Relaxed surfaces of Zn2ScSbO6 (R3)

Miller indices refer to the conventional cell with roughly a = 5.2 Å, c = 14.1 Å. A slab's termination, or an adsorbate's site, needn't be the most stable one. Unless it was free, the lattice is the bulk crystal's, which may come from another functional.

A (0001) slab (18 O, 3 Sb, 3 Sc and 6 Zn atoms), relaxed in r2SCAN with the first 10 atoms held:
30
Lattice="5.2658 0 0 -2.6329 4.5604 0 0 0 27.9721" pbc="T T F"
Zn 0 3.04 12.096
O 3.631 0.105 12.81
O 0.909 1.363 12.81
O 3.359 3.092 12.81
Sb 2.633 1.52 13.762
Sc 0 0 14.261
O 1.877 0.167 15.06
O 4.183 1.542 15.06
O 1.839 2.851 15.06
Zn 0 3.04 15.876
Zn 0 0 7.964
O 0.926 1.636 8.157
O -1.679 2.94 8.157
O 0.753 4.545 8.157
Sb 0 3.04 9.153
Sc 2.633 1.52 9.414
O -0.794 1.678 10.408
O 1.577 3.034 10.408
O -0.783 4.409 10.408
Zn 0 0 11.217
Zn 2.633 1.52 16.693
O 0.749 1.541 17.494
O -1.673 3.141 17.494
O 0.924 4.438 17.494
Sb 0 0 18.51
Sc 0 3.04 18.856
O -0.775 1.384 19.724
O 1.822 3.198 19.724
O -1.047 4.539 19.724
Zn 2.633 1.52 19.892
